Relaxed structures: F-43m GaN(110) on P-3m1 SrMg2N2(0001)

4 cells of GaN(110) on 5 of SrMg2N2(0001), with [1-10] along [1-100]; the film is strained by +0.1% and −1.9% in the plane and +0.3% along its normal. The learned potential PET-MAD placed the film on the substrate, for up to three pairs of terminations. DFT then relaxed up to 6 Å on each side of the interface, with the rest of the substrate held and the rest of the film rigid, and the same atoms of each slab alone.

The interface (48 Ga, 30 Mg, 78 N and 15 Sr atoms), relaxed in r2SCAN+rVV10:
171
Lattice="0 6.24 0 -9.0067 -3.12 0 0 0 50.4" pbc="T T F"
Mg -7.206 -2.079 6.739
Mg -5.405 1.041 6.739
Mg -1.802 1.041 6.739
Mg -3.603 4.161 6.739
Mg -0.001 4.161 6.739
N -5.404 -1.041 7.324
N -7.206 2.079 7.324
N -3.603 2.079 7.324
N 0 2.079 7.324
N -1.802 5.199 7.324
Sr -8.998 -3.114 9.093
Sr -7.196 0.006 9.093
Sr -3.594 0.006 9.093
Sr -5.395 3.126 9.093
Sr -1.792 3.126 9.093
N -7.203 -2.08 10.884
N -9.005 1.04 10.884
N -5.402 1.04 10.884
N -1.799 1.04 10.884
N -3.601 4.16 10.884
Mg -5.404 -1.04 11.433
Mg -7.205 2.08 11.433
Mg -3.603 2.08 11.433
Mg 0 2.08 11.433
Mg -1.801 5.2 11.433
Mg -7.205 -2.08 13.088
Mg -5.404 1.04 13.088
Mg -1.801 1.04 13.088
Mg -3.603 4.16 13.088
Mg 0 4.16 13.088
N -5.404 -1.04 13.649
N -7.205 2.08 13.649
N -3.603 2.08 13.649
N 0 2.08 13.649
N -1.801 5.2 13.649
Sr -7.205 0 15.427
Sr -3.603 0 15.427
Sr 0 0 15.427
Sr -5.404 3.12 15.427
Sr -1.801 3.12 15.427
N -7.205 -2.08 17.206
N -5.404 1.04 17.206
N -1.801 1.04 17.206
N -3.603 4.16 17.206
N 0 4.16 17.206
Mg -5.404 -1.04 17.767
Mg -7.205 2.08 17.767
Mg -3.603 2.08 17.767
Mg 0 2.08 17.767
Mg -1.801 5.2 17.767
Mg -7.206 -2.082 19.443
Mg -8.993 1.044 19.4
Mg -1.817 1 19.443
Mg -5.383 1.052 19.445
Mg -3.619 4.179 19.41
N -5.409 -1.029 19.987
N -7.201 2.076 19.975
N -3.586 2.102 19.999
N -0.018 2.089 19.995
N -1.801 5.163 19.974
Sr -1.807 3.07 21.62
Sr -7.16 0.031 21.744
Sr -8.993 3.084 21.768
Sr -5.39 3.173 21.809
Sr -3.639 -0.061 21.895
N -1.774 1.031 23.227
N -7.303 -2.039 23.285
N -5.338 1.083 23.423
Mg -0.098 2.043 24.024
N -3.854 4.186 23.964
N -8.945 1.04 24.113
Mg -3.434 2.067 24.103
Mg -6.908 2.287 24.191
Mg -5.792 -0.873 24.322
Mg -1.746 5.372 24.357
Ga -8.268 0.856 25.998
Ga -3.645 4.009 25.968
N -7.048 -0.676 26.104
N -2.645 2.369 26.106
N -2.521 -0.71 26.234
N -7.092 2.371 26.201
Ga -7.967 -2.268 26.413
Ga -3.538 0.797 26.493
N -4.817 3.982 27.633
Ga -5.974 -0.712 27.722
N -0.322 0.865 27.744
Ga -5.939 2.409 27.711
Ga -1.483 2.421 27.664
N -0.317 3.94 27.675
N -4.854 0.833 27.818
Ga -1.411 5.504 27.763
N -7.073 -0.72 29.329
N -2.56 -0.717 29.34
Ga -8.206 0.84 29.279
N -7.071 2.409 29.319
N -2.569 2.41 29.304
Ga -3.715 3.971 29.26
Ga -8.209 -2.272 29.361
Ga -3.691 0.844 29.393
Ga -5.959 -0.72 30.912
N -4.832 0.846 30.933
N -0.33 0.847 30.921
Ga -5.964 2.411 30.907
Ga -1.46 2.417 30.899
N -4.812 3.965 30.886
N -0.305 3.964 30.893
Ga -1.452 5.514 30.921
Ga -8.212 -2.275 32.499
N -7.072 -0.715 32.499
N -2.569 -0.715 32.499
Ga -8.212 0.845 32.499
Ga -3.708 0.845 32.499
N -7.072 2.405 32.499
N -2.569 2.405 32.499
Ga -3.708 3.965 32.499
Ga -5.96 -0.715 34.094
N -4.82 0.845 34.094
N -0.317 0.845 34.094
Ga -5.96 2.405 34.094
Ga -1.457 2.405 34.094
N -4.82 3.965 34.094
N -0.317 3.965 34.094
Ga -1.457 5.525 34.094
Ga -8.212 -2.275 35.689
N -7.072 -0.715 35.688
N -2.569 -0.715 35.688
Ga -8.212 0.845 35.689
Ga -3.708 0.845 35.689
N -7.072 2.405 35.688
N -2.569 2.405 35.688
Ga -3.708 3.965 35.689
Ga -5.96 -0.715 37.283
N -4.82 0.845 37.283
N -0.317 0.845 37.283
Ga -5.96 2.405 37.283
Ga -1.457 2.405 37.283
N -4.82 3.965 37.283
N -0.317 3.965 37.283
Ga -1.457 5.525 37.283
Ga -8.212 -2.275 38.878
N -7.072 -0.715 38.878
N -2.569 -0.715 38.878
Ga -8.212 0.845 38.878
Ga -3.708 0.845 38.878
N -7.072 2.405 38.878
N -2.569 2.405 38.878
Ga -3.708 3.965 38.878
Ga -5.951 -0.715 40.447
Ga -5.951 2.405 40.447
Ga -1.448 2.405 40.447
Ga -1.448 5.525 40.447
N -4.811 0.845 40.475
N -0.308 0.845 40.475
N -4.811 3.965 40.475
N -0.308 3.965 40.475
Ga -8.199 -2.276 42.104
N -7.08 -0.716 42.06
N -2.577 -0.716 42.06
Ga -8.199 0.844 42.104
Ga -3.696 0.844 42.104
N -7.08 2.404 42.06
N -2.577 2.404 42.06
Ga -3.696 3.964 42.104
Ga -5.745 -0.717 43.436
Ga -5.745 2.403 43.436
Ga -1.242 2.403 43.436
Ga -1.242 5.523 43.436
N -4.821 0.843 43.675
N -0.317 0.843 43.675
N -4.821 3.963 43.675
N -0.317 3.963 43.675

The strained slab of F-43m GaN(110) alone (48 Ga and 48 N atoms), relaxed in r2SCAN+rVV10:
96
Lattice="0 6.24 0 -9.0067 -3.12 0 0 0 30.72" pbc="T T F"
N -7.074 -0.719 6.573
N -2.571 -0.719 6.573
N -7.074 2.401 6.574
N -2.571 2.401 6.574
Ga -8.003 -2.279 6.808
Ga -8.003 0.841 6.808
Ga -3.5 0.841 6.808
Ga -3.5 3.961 6.808
Ga -5.954 -0.719 8.149
Ga -5.954 2.402 8.149
Ga -1.451 2.401 8.149
Ga -1.451 5.521 8.149
N -4.835 0.842 8.19
N -0.332 0.841 8.191
N -4.835 3.962 8.19
N -0.331 3.962 8.19
Ga -8.21 -2.278 9.802
N -7.07 -0.718 9.782
N -2.567 -0.718 9.782
Ga -8.21 0.842 9.802
Ga -3.706 0.842 9.802
N -7.07 2.402 9.782
N -2.567 2.402 9.782
Ga -3.706 3.962 9.802
Ga -5.965 -0.718 11.371
N -4.826 0.842 11.378
N -0.323 0.842 11.378
Ga -5.965 2.402 11.371
Ga -1.462 2.402 11.371
N -4.826 3.962 11.378
N -0.323 3.962 11.378
Ga -1.462 5.522 11.371
Ga -8.214 -2.278 12.965
N -7.075 -0.718 12.965
N -2.571 -0.718 12.965
Ga -8.214 0.842 12.965
Ga -3.711 0.842 12.965
N -7.075 2.402 12.965
N -2.571 2.402 12.965
Ga -3.711 3.962 12.965
Ga -5.963 -0.718 14.56
N -4.823 0.842 14.56
N -0.32 0.842 14.56
Ga -5.963 2.402 14.56
Ga -1.459 2.402 14.56
N -4.823 3.962 14.56
N -0.32 3.962 14.56
Ga -1.459 5.522 14.56
Ga -8.214 -2.278 16.155
N -7.075 -0.718 16.154
N -2.571 -0.718 16.154
Ga -8.214 0.842 16.155
Ga -3.711 0.842 16.155
N -7.075 2.402 16.154
N -2.571 2.402 16.154
Ga -3.711 3.962 16.155
Ga -5.963 -0.718 17.749
N -4.823 0.842 17.749
N -0.32 0.842 17.749
Ga -5.963 2.402 17.749
Ga -1.459 2.402 17.749
N -4.823 3.962 17.749
N -0.32 3.962 17.749
Ga -1.459 5.522 17.749
Ga -8.214 -2.278 19.344
N -7.075 -0.718 19.344
N -2.571 -0.718 19.344
Ga -8.214 0.842 19.344
Ga -3.711 0.842 19.344
N -7.075 2.402 19.344
N -2.571 2.402 19.344
Ga -3.711 3.962 19.344
Ga -5.954 -0.718 20.913
N -4.814 0.842 20.941
N -0.311 0.842 20.941
Ga -5.954 2.402 20.913
Ga -1.45 2.402 20.913
N -4.814 3.962 20.941
N -0.311 3.962 20.941
Ga -1.45 5.522 20.913
N -7.083 -0.719 22.526
N -2.579 -0.719 22.526
N -7.083 2.401 22.526
N -2.579 2.401 22.526
Ga -8.202 -2.278 22.57
Ga -8.202 0.842 22.57
Ga -3.699 0.842 22.57
Ga -3.699 3.962 22.57
Ga -5.748 -0.72 23.902
Ga -5.748 2.4 23.902
Ga -1.245 2.4 23.902
Ga -1.245 5.52 23.902
N -4.823 0.84 24.141
N -0.32 0.84 24.141
N -4.823 3.96 24.141
N -0.32 3.96 24.141
